Relaxed structures from a DFT study of the etch step (*O)2Si(OH)2 + HCOOH(g) → (*O)Si(OCHO)(OH)2 + *OH (HCOOH breaking the Si-O back bond) on α-quartz SiO2(0001) with 9.7 geminal silanols per nm²

They can include metastable forms, forms that only their symmetry keeps from distorting, and reference structures, such as a clean host or a free molecule. Many lattices were held, and may come from another functional. Learned potentials proposed many of the starting structures, and made any amorphous part.

A slab (1 C, 30 H, 86 O and 35 Si atoms), relaxed in r2SCAN+rVV10 with the first 56 atoms held:
152
Lattice="12.8783 0 0 -6.4392 11.153 0 0 0 27.5" pbc="T T F"
O 4.898 0.035 6
H 0.004 0.703 6.009
O 0.299 1.628 6
H 8.283 2.296 6.009
O 8.578 3.221 6
H 3.683 3.89 6.009
O 3.978 4.815 6
H -0.916 5.483 6.009
O -0.621 6.408 6
H 7.363 7.076 6.009
O 7.658 8.001 6
H 2.764 8.669 6.009
O 3.058 9.595 6
H -1.836 10.263 6.009
H 6.634 0.006 6.192
H 2.035 1.599 6.192
H 10.314 3.192 6.192
H 5.714 4.786 6.192
H 1.115 6.379 6.192
H -3.484 7.972 6.192
H 4.794 9.565 6.192
O 7.541 0.274 6.441
O 2.942 1.867 6.441
O -1.658 3.46 6.441
O 6.621 5.053 6.441
O 2.022 6.647 6.441
O -2.578 8.24 6.441
O 5.701 9.833 6.441
Si 4.106 0.968 7.098
Si -0.493 2.562 7.098
Si 7.786 4.155 7.098
Si 3.187 5.748 7.098
Si -1.413 7.341 7.098
Si 6.866 8.935 7.098
Si 2.267 10.528 7.098
O 9.677 0.513 7.697
O 5.077 2.107 7.697
O 0.478 3.7 7.697
O 8.757 5.293 7.697
O 4.157 6.887 7.697
O -0.442 8.48 7.697
O -5.042 10.073 7.697
O -0.869 1.538 8.291
O 7.41 3.131 8.291
O 2.81 4.724 8.291
O -1.789 6.317 8.291
O 6.49 7.911 8.291
O 1.891 9.504 8.291
O -2.709 11.097 8.291
Si 10.744 0.739 8.89
Si 6.144 2.333 8.89
Si 1.545 3.926 8.89
Si -3.054 5.519 8.89
Si 5.225 7.113 8.89
Si 0.625 8.706 8.89
Si -3.974 10.299 8.89
O 6.604 0.911 9.495
O 2.027 2.516 9.503
O 10.294 4.095 9.478
O 5.697 5.69 9.476
O 1.095 7.287 9.487
O -3.497 8.881 9.487
O 4.798 10.468 9.459
O 10.067 1.567 10.1
O 5.467 3.166 10.097
O 0.857 4.769 10.092
O 9.155 6.355 10.101
O 4.533 7.94 10.089
O -0.056 9.538 10.098
O -4.652 11.138 10.091
Si 1.751 1.474 10.709
Si 10.026 3.066 10.695
Si 5.427 4.663 10.693
Si 0.824 6.261 10.707
Si -3.767 7.851 10.704
Si 4.494 9.442 10.667
Si -0.11 11.03 10.707
O 3.028 9.681 11.292
O 4.875 0.066 11.387
O 0.291 1.679 11.371
O 8.57 3.27 11.365
O 3.976 4.866 11.373
O -0.612 6.496 11.412
O 7.646 8.055 11.359
O 7.462 0.116 11.838
O 2.885 1.693 11.845
O -1.708 3.311 11.812
O 6.573 4.91 11.806
O 1.976 6.495 11.819
O -2.633 8.098 11.833
O 5.61 9.662 11.812
Si 2.348 10.584 12.445
Si 4.169 0.986 12.517
Si -0.415 2.621 12.481
Si 7.869 4.223 12.469
Si 3.271 5.808 12.483
Si -1.337 7.429 12.523
Si 6.924 8.995 12.46
O -4.912 10.126 12.936
O 9.847 0.532 12.959
O 5.255 2.058 13.041
O 0.664 3.708 12.986
O 8.949 5.308 12.967
O 4.34 6.904 12.986
O -0.287 8.53 13.064
O 1.961 9.692 13.732
O 3.701 0.143 13.821
O -0.878 1.794 13.79
O 7.406 3.404 13.782
O 2.823 4.978 13.797
O -1.802 6.587 13.821
O 6.5 8.168 13.785
Si 10.744 0.891 14.262
Si 6.189 2.475 14.298
Si 1.574 4.068 14.281
Si -3.044 5.66 14.284
Si 5.256 7.258 14.277
Si 0.708 8.845 14.307
Si -4.051 10.444 14.273
O 6.988 1.268 15.026
O 2.308 2.826 15.009
O -2.289 4.41 14.982
O 5.998 6.002 14.98
O 1.394 7.573 15.029
O -3.441 9.178 15.044
O 5.04 10.794 14.981
H 0.516 0.067 15.22
O 1.472 0.265 15.219
H 6.679 0.349 15.186
H 1.891 1.949 15.171
H 10.18 3.539 15.17
H 5.585 5.134 15.173
H 0.989 6.688 15.164
H -3.818 8.284 15.158
H 4.639 9.919 15.165
H 8.859 1.608 15.251
O 9.82 1.791 15.266
H 4.311 3.158 15.318
O 5.263 3.368 15.31
H -0.313 4.783 15.264
O 0.643 4.978 15.275
H 7.917 6.294 15.26
O 8.869 6.512 15.291
H 3.386 7.937 15.304
O 4.338 8.148 15.298
O -0.055 9.83 15.361
H -1.822 10.988 15.894
H -0.435 9.497 16.216
O 4.235 0.202 16.717
O -1.28 9.52 17.654
C -1.965 10.518 17.716
H -2.468 10.849 18.633

A slab (1 C, 30 H, 86 O and 35 Si atoms), relaxed in r2SCAN+rVV10 with the first 56 atoms held:
152
Lattice="12.8783 0 0 -6.4392 11.153 0 0 0 27.5" pbc="T T F"
O 4.898 0.035 6
H 0.004 0.703 6.009
O 0.299 1.628 6
H 8.283 2.296 6.009
O 8.578 3.221 6
H 3.683 3.89 6.009
O 3.978 4.815 6
H -0.916 5.483 6.009
O -0.621 6.408 6
H 7.363 7.076 6.009
O 7.658 8.001 6
H 2.764 8.669 6.009
O 3.058 9.595 6
H -1.836 10.263 6.009
H 6.634 0.006 6.192
H 2.035 1.599 6.192
H 10.314 3.192 6.192
H 5.714 4.786 6.192
H 1.115 6.379 6.192
H -3.484 7.972 6.192
H 4.794 9.565 6.192
O 7.541 0.274 6.441
O 2.942 1.867 6.441
O -1.658 3.46 6.441
O 6.621 5.053 6.441
O 2.022 6.647 6.441
O -2.578 8.24 6.441
O 5.701 9.833 6.441
Si 4.106 0.968 7.098
Si -0.493 2.562 7.098
Si 7.786 4.155 7.098
Si 3.187 5.748 7.098
Si -1.413 7.341 7.098
Si 6.866 8.935 7.098
Si 2.267 10.528 7.098
O 9.677 0.513 7.697
O 5.077 2.107 7.697
O 0.478 3.7 7.697
O 8.757 5.293 7.697
O 4.157 6.887 7.697
O -0.442 8.48 7.697
O -5.042 10.073 7.697
O -0.869 1.538 8.291
O 7.41 3.131 8.291
O 2.81 4.724 8.291
O -1.789 6.317 8.291
O 6.49 7.911 8.291
O 1.891 9.504 8.291
O -2.709 11.097 8.291
Si 10.744 0.739 8.89
Si 6.144 2.333 8.89
Si 1.545 3.926 8.89
Si -3.054 5.519 8.89
Si 5.225 7.113 8.89
Si 0.625 8.706 8.89
Si -3.974 10.299 8.89
O 6.657 0.908 9.443
O -3.478 8.878 9.445
O 2.02 2.518 9.533
O 10.297 4.116 9.522
O 5.682 5.683 9.47
O 1.076 7.28 9.486
O 4.822 10.498 9.52
O 10.037 1.586 10.076
O 5.473 3.154 10.103
O 0.819 4.741 10.072
O 9.134 6.387 10.088
O 4.565 7.959 10.098
O -0.083 9.534 10.074
O -4.641 11.128 10.109
Si -0.125 11.036 10.64
Si 1.74 1.463 10.731
Si 10.003 3.066 10.719
Si 5.406 4.656 10.688
Si 0.759 6.23 10.672
Si -3.739 7.889 10.693
Si 4.525 9.449 10.717
O 4.843 0.153 11.231
O 3.926 4.834 11.317
O -0.7 6.401 11.338
O 3.037 9.686 11.308
O 0.271 1.639 11.39
O 8.555 3.306 11.395
O 7.745 8.24 11.423
O 7.395 0.08 11.82
O 6.54 4.933 11.807
O 1.877 6.43 11.812
O -2.574 8.142 11.779
O 2.839 1.661 11.908
O -1.736 3.249 11.858
O 5.612 9.639 11.908
Si 4.219 1.015 12.443
Si 3.189 5.746 12.431
Si 2.301 10.594 12.421
Si -0.449 2.547 12.517
Si 7.845 4.273 12.49
Si -1.327 7.392 12.455
Si 6.887 8.916 12.609
O 9.73 0.622 12.893
O 5.247 2.167 12.935
O 4.198 6.875 12.937
O -0.168 8.426 12.894
O 8.917 5.369 12.989
O 0.626 3.595 13.088
O -5.164 9.953 13.554
O 4.013 0 13.697
O 6.435 7.797 13.664
O 1.952 9.718 13.736
O -0.923 1.659 13.808
O 7.365 3.462 13.804
O 2.79 4.913 13.752
O -1.811 6.643 13.795
Si 10.574 0.901 14.241
Si 0.665 8.853 14.215
Si 6.149 2.497 14.25
Si 1.558 4.055 14.334
Si -3.029 5.688 14.292
Si 5.116 7.099 14.253
H -1.122 10.077 14.546
H 3.782 0.419 14.556
H 0.318 0.958 14.892
O 6.971 1.254 14.897
O -2.19 4.416 14.866
H 4.227 9.84 14.938
O 5.706 5.844 15.047
O 4.646 10.725 14.991
O 2.351 2.881 15.118
H 10.239 3.588 15.136
O 1.339 7.668 15.081
O -0.355 9.797 15.088
H 6.576 0.409 15.183
H 8.772 1.735 15.236
O 9.736 1.905 15.21
H -0.337 4.821 15.231
H 5.333 4.954 15.213
H 0.938 6.784 15.226
O 4.243 8.114 15.213
Si -5.135 10.17 15.171
H 4.235 3.033 15.34
O 5.186 3.261 15.321
O 0.624 5.003 15.283
H 8.003 6.43 15.341
H 3.291 7.898 15.267
O 1.054 0.607 15.435
H 1.933 2.045 15.419
O 8.966 6.418 15.424
O -3.656 9.778 15.828
O 6.822 9.205 16.072
H 5.875 9.38 16.087
O 3.906 0.509 16.299
C -2.812 10.506 16.539
H -2.351 9.934 17.354

A slab (1 C, 30 H, 86 O and 35 Si atoms), relaxed in r2SCAN+rVV10 with the first 56 atoms held:
152
Lattice="12.8783 0 0 -6.4392 11.153 0 0 0 27.5" pbc="T T F"
O 4.898 0.035 6
H 0.004 0.703 6.009
O 0.299 1.628 6
H 8.283 2.296 6.009
O 8.578 3.221 6
H 3.683 3.89 6.009
O 3.978 4.815 6
H -0.916 5.483 6.009
O -0.621 6.408 6
H 7.363 7.076 6.009
O 7.658 8.001 6
H 2.764 8.669 6.009
O 3.058 9.595 6
H -1.836 10.263 6.009
H 6.634 0.006 6.192
H 2.035 1.599 6.192
H 10.314 3.192 6.192
H 5.714 4.786 6.192
H 1.115 6.379 6.192
H -3.484 7.972 6.192
H 4.794 9.565 6.192
O 7.541 0.274 6.441
O 2.942 1.867 6.441
O -1.658 3.46 6.441
O 6.621 5.053 6.441
O 2.022 6.647 6.441
O -2.578 8.24 6.441
O 5.701 9.833 6.441
Si 4.106 0.968 7.098
Si -0.493 2.562 7.098
Si 7.786 4.155 7.098
Si 3.187 5.748 7.098
Si -1.413 7.341 7.098
Si 6.866 8.935 7.098
Si 2.267 10.528 7.098
O 9.677 0.513 7.697
O 5.077 2.107 7.697
O 0.478 3.7 7.697
O 8.757 5.293 7.697
O 4.157 6.887 7.697
O -0.442 8.48 7.697
O -5.042 10.073 7.697
O -0.869 1.538 8.291
O 7.41 3.131 8.291
O 2.81 4.724 8.291
O -1.789 6.317 8.291
O 6.49 7.911 8.291
O 1.891 9.504 8.291
O -2.709 11.097 8.291
Si 10.744 0.739 8.89
Si 6.144 2.333 8.89
Si 1.545 3.926 8.89
Si -3.054 5.519 8.89
Si 5.225 7.113 8.89
Si 0.625 8.706 8.89
Si -3.974 10.299 8.89
O 6.636 0.909 9.462
O 2.007 2.503 9.488
O 10.302 4.108 9.504
O 5.692 5.688 9.48
O 1.098 7.285 9.481
O -3.501 8.877 9.476
O 4.784 10.477 9.493
O 10.059 1.577 10.09
O 5.47 3.16 10.1
O 0.864 4.758 10.096
O 9.137 6.361 10.092
O 4.559 7.952 10.101
O -0.066 9.534 10.089
O -4.652 11.129 10.1
Si 1.734 1.472 10.703
Si 10.023 3.065 10.71
Si 5.424 4.658 10.696
Si 0.824 6.254 10.694
Si -3.772 7.857 10.699
Si 4.514 9.446 10.708
Si -0.107 11.036 10.67
O 4.868 0.118 11.301
O 0.278 1.661 11.377
O 8.567 3.275 11.378
O 3.963 4.849 11.36
O -0.628 6.459 11.373
O 7.668 8.093 11.397
O 3.051 9.649 11.367
O 7.452 0.103 11.813
O 2.869 1.718 11.83
O -1.721 3.277 11.845
O 6.565 4.907 11.815
O 1.969 6.492 11.811
O -2.621 8.098 11.808
O 5.645 9.691 11.842
Si 4.187 1.031 12.449
Si -0.431 2.573 12.511
Si 7.861 4.222 12.485
Si 3.261 5.793 12.471
Si -1.329 7.41 12.478
Si 6.954 9.023 12.515
Si 2.319 10.584 12.466
O 9.803 0.555 12.956
O 5.258 2.127 12.953
O 0.639 3.657 13.036
O 8.937 5.312 12.989
O 4.348 6.876 12.962
O -0.253 8.5 12.978
O -4.879 10.119 13.063
O 3.791 0.157 13.742
O -0.894 1.712 13.803
O 7.398 3.401 13.798
O 2.801 4.973 13.783
O -1.786 6.593 13.795
O 6.483 8.167 13.806
O 1.898 9.758 13.791
Si 10.661 0.915 14.277
Si 6.143 2.489 14.264
Si 1.569 4.058 14.302
Si -3.031 5.682 14.281
Si 5.234 7.252 14.266
Si 0.65 8.85 14.28
Si -3.895 10.454 14.318
O 6.884 1.244 14.988
O 2.341 2.842 15.035
O -2.283 4.446 15.006
O 5.954 6.016 15.019
O 1.397 7.597 14.983
O -3.18 9.175 15.004
H 4.438 9.846 15.034
O 4.706 10.79 15.148
H 6.48 0.371 15.174
H 1.982 1.943 15.227
O 9.777 1.914 15.225
H 10.177 3.57 15.169
H 5.551 5.135 15.174
H 0.989 6.725 15.173
H 3.321 7.932 15.232
O 4.27 8.167 15.229
H -3.602 8.307 15.183
H 8.826 1.702 15.279
H 4.25 3.185 15.257
O 5.207 3.387 15.259
H -0.311 4.786 15.283
O 0.646 4.975 15.298
H 7.962 6.385 15.281
O 8.916 6.58 15.285
H -1.225 9.535 15.296
O -0.271 9.741 15.295
O 1.767 0.263 15.368
H -5.156 11.013 16.131
H 4.923 10.832 16.796
O -5.737 10.334 17.532
O 4.934 10.73 17.791
C 6.135 10.415 18.21
H 6.143 10.22 19.292

A slab (1 C, 30 H, 86 O and 35 Si atoms), relaxed in r2SCAN+rVV10 with the first 56 atoms held:
152
Lattice="12.8783 0 0 -6.4392 11.153 0 0 0 27.5" pbc="T T F"
O 4.898 0.035 6
H 0.004 0.703 6.009
O 0.299 1.628 6
H 8.283 2.296 6.009
O 8.578 3.221 6
H 3.683 3.89 6.009
O 3.978 4.815 6
H -0.916 5.483 6.009
O -0.621 6.408 6
H 7.363 7.076 6.009
O 7.658 8.001 6
H 2.764 8.669 6.009
O 3.058 9.595 6
H -1.836 10.263 6.009
H 6.634 0.006 6.192
H 2.035 1.599 6.192
H 10.314 3.192 6.192
H 5.714 4.786 6.192
H 1.115 6.379 6.192
H -3.484 7.972 6.192
H 4.794 9.565 6.192
O 7.541 0.274 6.441
O 2.942 1.867 6.441
O -1.658 3.46 6.441
O 6.621 5.053 6.441
O 2.022 6.647 6.441
O -2.578 8.24 6.441
O 5.701 9.833 6.441
Si 4.106 0.968 7.098
Si -0.493 2.562 7.098
Si 7.786 4.155 7.098
Si 3.187 5.748 7.098
Si -1.413 7.341 7.098
Si 6.866 8.935 7.098
Si 2.267 10.528 7.098
O 9.677 0.513 7.697
O 5.077 2.107 7.697
O 0.478 3.7 7.697
O 8.757 5.293 7.697
O 4.157 6.887 7.697
O -0.442 8.48 7.697
O -5.042 10.073 7.697
O -0.869 1.538 8.291
O 7.41 3.131 8.291
O 2.81 4.724 8.291
O -1.789 6.317 8.291
O 6.49 7.911 8.291
O 1.891 9.504 8.291
O -2.709 11.097 8.291
Si 10.744 0.739 8.89
Si 6.144 2.333 8.89
Si 1.545 3.926 8.89
Si -3.054 5.519 8.89
Si 5.225 7.113 8.89
Si 0.625 8.706 8.89
Si -3.974 10.299 8.89
O 6.613 0.912 9.485
O 2.03 2.511 9.487
O 10.311 4.096 9.466
O 5.691 5.691 9.487
O 1.1 7.29 9.494
O -3.504 8.877 9.484
O 4.784 10.474 9.486
O 10.047 1.567 10.086
O 5.464 3.164 10.098
O 0.859 4.762 10.09
O 9.15 6.348 10.099
O 4.544 7.945 10.095
O -0.057 9.548 10.096
O -4.64 11.139 10.102
Si 1.762 1.483 10.705
Si 10.003 3.066 10.672
Si 5.409 4.659 10.699
Si 0.821 6.252 10.703
Si -3.772 7.845 10.698
Si 4.503 9.44 10.695
Si -0.09 11.042 10.709
O 8.538 3.3 11.302
O 4.916 0.119 11.419
O 0.301 1.7 11.366
O 3.95 4.854 11.364
O -0.637 6.465 11.369
O 7.646 8.041 11.361
O 3.049 9.643 11.364
O 7.507 0.132 11.813
O 2.898 1.726 11.834
O -1.76 3.279 11.819
O 6.539 4.902 11.832
O 1.957 6.478 11.833
O -2.635 8.091 11.823
O 5.642 9.668 11.821
Si 7.86 4.218 12.448
Si 4.188 1.051 12.531
Si -0.434 2.636 12.462
Si 3.245 5.772 12.497
Si -1.337 7.401 12.487
Si 6.935 8.97 12.477
Si 2.357 10.589 12.479
O 0.58 3.79 12.943
O 8.931 5.315 12.948
O 9.886 0.516 12.977
O 4.323 6.855 13.013
O -0.261 8.487 12.998
O -4.872 10.063 12.986
O 5.236 2.14 13.091
O 7.471 3.35 13.749
O 3.697 0.191 13.81
O -0.837 1.791 13.785
O 2.788 4.923 13.795
O -1.797 6.566 13.794
O 6.489 8.135 13.785
O 1.908 9.759 13.789
Si 10.798 0.874 14.268
Si 6.25 2.459 14.324
Si 1.479 4.094 14.261
Si -3.053 5.658 14.257
Si 5.244 7.23 14.292
Si 0.664 8.849 14.282
Si -3.951 10.39 14.276
O 7.002 1.17 14.954
H 1.596 1.928 15.048
O 2.036 2.79 15.014
O -2.322 4.405 14.974
O 5.997 6.001 15.023
O 1.414 7.609 14.998
O -3.191 9.153 14.984
O 5.118 10.77 14.964
H 6.565 0.32 15.175
H 10.153 3.533 15.161
O 0.596 5.073 15.238
H 5.624 5.12 15.244
H 1 6.731 15.164
H -3.6 8.278 15.166
H 4.7 9.902 15.154
H -5.909 10.991 15.226
O 1.49 0.032 15.33
H 8.915 1.534 15.278
O 9.87 1.744 15.295
H -0.356 4.87 15.272
H 7.941 6.357 15.26
O 8.897 6.555 15.264
H 3.371 7.969 15.275
O 4.33 8.155 15.288
H -1.211 9.563 15.289
O -0.254 9.747 15.298
O 5.498 3.377 15.438
H 4.904 2.874 16.037
O 4.051 1.548 16.814
H 1.957 0.499 16.94
C 3.269 1.599 17.741
O 2.126 0.952 17.808
H 3.438 2.2 18.646

A slab (1 C, 30 H, 86 O and 35 Si atoms), relaxed in r2SCAN+rVV10 with the first 56 atoms held:
152
Lattice="12.8783 0 0 -6.4392 11.153 0 0 0 27.5" pbc="T T F"
O 4.898 0.035 6
H 0.004 0.703 6.009
O 0.299 1.628 6
H 8.283 2.296 6.009
O 8.578 3.221 6
H 3.683 3.89 6.009
O 3.978 4.815 6
H -0.916 5.483 6.009
O -0.621 6.408 6
H 7.363 7.076 6.009
O 7.658 8.001 6
H 2.764 8.669 6.009
O 3.058 9.595 6
H -1.836 10.263 6.009
H 6.634 0.006 6.192
H 2.035 1.599 6.192
H 10.314 3.192 6.192
H 5.714 4.786 6.192
H 1.115 6.379 6.192
H -3.484 7.972 6.192
H 4.794 9.565 6.192
O 7.541 0.274 6.441
O 2.942 1.867 6.441
O -1.658 3.46 6.441
O 6.621 5.053 6.441
O 2.022 6.647 6.441
O -2.578 8.24 6.441
O 5.701 9.833 6.441
Si 4.106 0.968 7.098
Si -0.493 2.562 7.098
Si 7.786 4.155 7.098
Si 3.187 5.748 7.098
Si -1.413 7.341 7.098
Si 6.866 8.935 7.098
Si 2.267 10.528 7.098
O 9.677 0.513 7.697
O 5.077 2.107 7.697
O 0.478 3.7 7.697
O 8.757 5.293 7.697
O 4.157 6.887 7.697
O -0.442 8.48 7.697
O -5.042 10.073 7.697
O -0.869 1.538 8.291
O 7.41 3.131 8.291
O 2.81 4.724 8.291
O -1.789 6.317 8.291
O 6.49 7.911 8.291
O 1.891 9.504 8.291
O -2.709 11.097 8.291
Si 10.744 0.739 8.89
Si 6.144 2.333 8.89
Si 1.545 3.926 8.89
Si -3.054 5.519 8.89
Si 5.225 7.113 8.89
Si 0.625 8.706 8.89
Si -3.974 10.299 8.89
O 10.331 4.094 9.446
O 6.605 0.91 9.484
O 2.031 2.515 9.497
O 5.678 5.689 9.494
O 1.108 7.299 9.514
O -3.508 8.874 9.48
O 4.782 10.47 9.472
O 10.048 1.565 10.085
O 5.467 3.162 10.102
O 0.858 4.767 10.088
O 9.153 6.342 10.102
O 4.541 7.944 10.094
O -0.066 9.55 10.092
O -4.634 11.142 10.102
Si 1.765 1.483 10.712
Si 10.01 3.071 10.652
Si 5.406 4.655 10.708
Si 0.827 6.253 10.717
Si -3.775 7.842 10.695
Si 4.5 9.442 10.685
Si -0.097 11.042 10.709
O 8.54 3.331 11.256
O 7.635 8.026 11.346
O 4.914 0.122 11.433
O 0.299 1.691 11.367
O 3.951 4.83 11.391
O -0.628 6.474 11.386
O 3.048 9.653 11.358
O 7.502 0.136 11.808
O 2.897 1.727 11.848
O -1.762 3.282 11.807
O 6.538 4.906 11.837
O -2.638 8.095 11.817
O 5.644 9.68 11.801
O 1.959 6.448 11.86
Si 7.876 4.228 12.423
Si 4.191 1.053 12.546
Si -0.45 2.621 12.457
Si 3.241 5.734 12.531
Si -1.339 7.418 12.493
Si 6.935 8.975 12.452
Si 2.354 10.599 12.472
O 0.572 3.766 12.945
O 8.939 5.328 12.933
O -4.847 10.055 12.931
O 9.87 0.537 12.97
O -0.273 8.514 13.006
O 5.234 2.143 13.119
O 4.317 6.81 13.061
O 7.52 3.319 13.701
O 3.686 0.213 13.836
O -0.859 1.791 13.783
O 2.769 4.864 13.82
O -1.806 6.592 13.802
O 6.476 8.163 13.768
O 1.914 9.767 13.781
Si 10.771 0.884 14.273
Si 6.291 2.472 14.315
Si 1.416 4.107 14.28
Si -3.064 5.679 14.255
Si 5.258 7.241 14.307
Si 0.666 8.869 14.285
Si -3.997 10.423 14.26
O 7.021 1.19 14.973
H 1.504 1.878 14.995
O -2.326 4.427 14.97
O 6.053 6.046 15.047
O 1.415 7.619 14.984
O -3.285 9.197 15.029
O 5.081 10.776 14.966
O 1.833 2.795 15.141
O 1.437 0.157 15.21
H 10.148 3.556 15.164
O 0.546 5.122 15.219
H 5.727 5.134 15.237
H 0.981 6.755 15.164
H -3.678 8.31 15.175
H 4.671 9.906 15.161
H -5.95 11.056 15.191
H 6.588 0.354 15.251
H 8.903 1.552 15.306
O 9.857 1.767 15.296
H -0.406 4.914 15.278
H 7.916 6.365 15.253
O 8.875 6.568 15.252
H 3.379 7.971 15.288
O 4.336 8.162 15.299
O -0.214 9.781 15.314
O 5.593 3.464 15.399
H -1.16 9.588 15.414
H 4.972 3.075 16.054
H 2.875 2.52 16.426
O 3.721 2.328 16.912
H 2.883 0.478 17.213
C 3.844 1.018 17.219
O 4.904 0.525 17.47

A slab (1 C, 30 H, 86 O and 35 Si atoms), relaxed in r2SCAN+rVV10 with the first 56 atoms held:
152
Lattice="12.8783 0 0 -6.4392 11.153 0 0 0 27.5" pbc="T T F"
O 4.898 0.035 6
H 0.004 0.703 6.009
O 0.299 1.628 6
H 8.283 2.296 6.009
O 8.578 3.221 6
H 3.683 3.89 6.009
O 3.978 4.815 6
H -0.916 5.483 6.009
O -0.621 6.408 6
H 7.363 7.076 6.009
O 7.658 8.001 6
H 2.764 8.669 6.009
O 3.058 9.595 6
H -1.836 10.263 6.009
H 6.634 0.006 6.192
H 2.035 1.599 6.192
H 10.314 3.192 6.192
H 5.714 4.786 6.192
H 1.115 6.379 6.192
H -3.484 7.972 6.192
H 4.794 9.565 6.192
O 7.541 0.274 6.441
O 2.942 1.867 6.441
O -1.658 3.46 6.441
O 6.621 5.053 6.441
O 2.022 6.647 6.441
O -2.578 8.24 6.441
O 5.701 9.833 6.441
Si 4.106 0.968 7.098
Si -0.493 2.562 7.098
Si 7.786 4.155 7.098
Si 3.187 5.748 7.098
Si -1.413 7.341 7.098
Si 6.866 8.935 7.098
Si 2.267 10.528 7.098
O 9.677 0.513 7.697
O 5.077 2.107 7.697
O 0.478 3.7 7.697
O 8.757 5.293 7.697
O 4.157 6.887 7.697
O -0.442 8.48 7.697
O -5.042 10.073 7.697
O -0.869 1.538 8.291
O 7.41 3.131 8.291
O 2.81 4.724 8.291
O -1.789 6.317 8.291
O 6.49 7.911 8.291
O 1.891 9.504 8.291
O -2.709 11.097 8.291
Si 10.744 0.739 8.89
Si 6.144 2.333 8.89
Si 1.545 3.926 8.89
Si -3.054 5.519 8.89
Si 5.225 7.113 8.89
Si 0.625 8.706 8.89
Si -3.974 10.299 8.89
O 6.606 0.91 9.489
O 2.024 2.515 9.504
O 10.291 4.095 9.48
O 5.698 5.691 9.48
O 1.098 7.284 9.477
O -3.495 8.884 9.494
O 4.797 10.468 9.461
O 10.069 1.566 10.1
O 5.464 3.165 10.096
O 0.858 4.768 10.093
O 9.158 6.358 10.101
O 4.535 7.941 10.089
O -0.053 9.536 10.1
O -4.658 11.137 10.09
Si 1.747 1.473 10.71
Si 10.023 3.064 10.696
Si 5.424 4.661 10.694
Si 0.828 6.263 10.7
Si -3.764 7.852 10.709
Si 4.494 9.442 10.671
Si -0.105 11.031 10.704
O 3.029 9.678 11.301
O 4.878 0.067 11.379
O 0.29 1.682 11.379
O 8.563 3.256 11.36
O 3.973 4.867 11.373
O -0.61 6.499 11.399
O 7.651 8.055 11.369
O 7.469 0.123 11.83
O 2.88 1.685 11.846
O -1.713 3.312 11.815
O 6.569 4.9 11.81
O 1.98 6.505 11.808
O -2.632 8.097 11.843
O 5.614 9.663 11.813
Si 2.349 10.59 12.449
Si 4.17 0.981 12.512
Si -0.417 2.628 12.486
Si 7.861 4.202 12.469
Si 3.271 5.818 12.478
Si -1.324 7.43 12.517
Si 6.92 8.991 12.467
O 9.857 0.535 12.953
O 5.242 2.064 13.035
O 0.657 3.719 12.99
O 8.949 5.285 12.96
O 4.346 6.908 12.98
O -4.912 10.114 12.957
O -0.278 8.525 13.065
O 1.955 9.715 13.741
O 3.706 0.121 13.805
O -0.881 1.807 13.799
O 7.402 3.383 13.782
O 2.814 5 13.795
O -1.795 6.575 13.808
O 6.496 8.167 13.792
Si 10.742 0.897 14.265
Si 6.172 2.466 14.301
Si 1.569 4.089 14.282
Si -3.046 5.66 14.266
Si 5.249 7.258 14.281
Si 0.706 8.862 14.319
Si -4.055 10.476 14.279
O 6.944 1.252 15.035
O 2.317 2.853 15.006
O -2.325 4.423 15.017
O 5.997 6.004 14.983
O 1.418 7.584 15.011
H -3.84 8.255 15.038
O 5.043 10.804 14.988
O 1.498 0.32 15.225
H 6.588 0.351 15.224
H 1.899 1.978 15.17
H 10.15 3.542 15.173
H 5.589 5.132 15.172
H 7.919 6.339 15.232
O 8.868 6.573 15.228
H 0.998 6.714 15.182
O -3.57 9.198 15.15
H 4.639 9.931 15.175
H 0.546 0.108 15.278
H 8.848 1.593 15.256
O 9.806 1.795 15.259
H 4.291 3.194 15.282
O 5.248 3.383 15.297
H -0.317 4.793 15.279
O 0.638 4.987 15.285
H 3.374 7.942 15.299
O 4.329 8.148 15.297
O -0.07 9.83 15.365
H -0.546 9.445 16.142
H -3.352 9.256 16.799
O -1.126 8.842 17.574
O -3.349 9.173 17.796
C -2.143 8.91 18.237
H -2.142 8.745 19.323
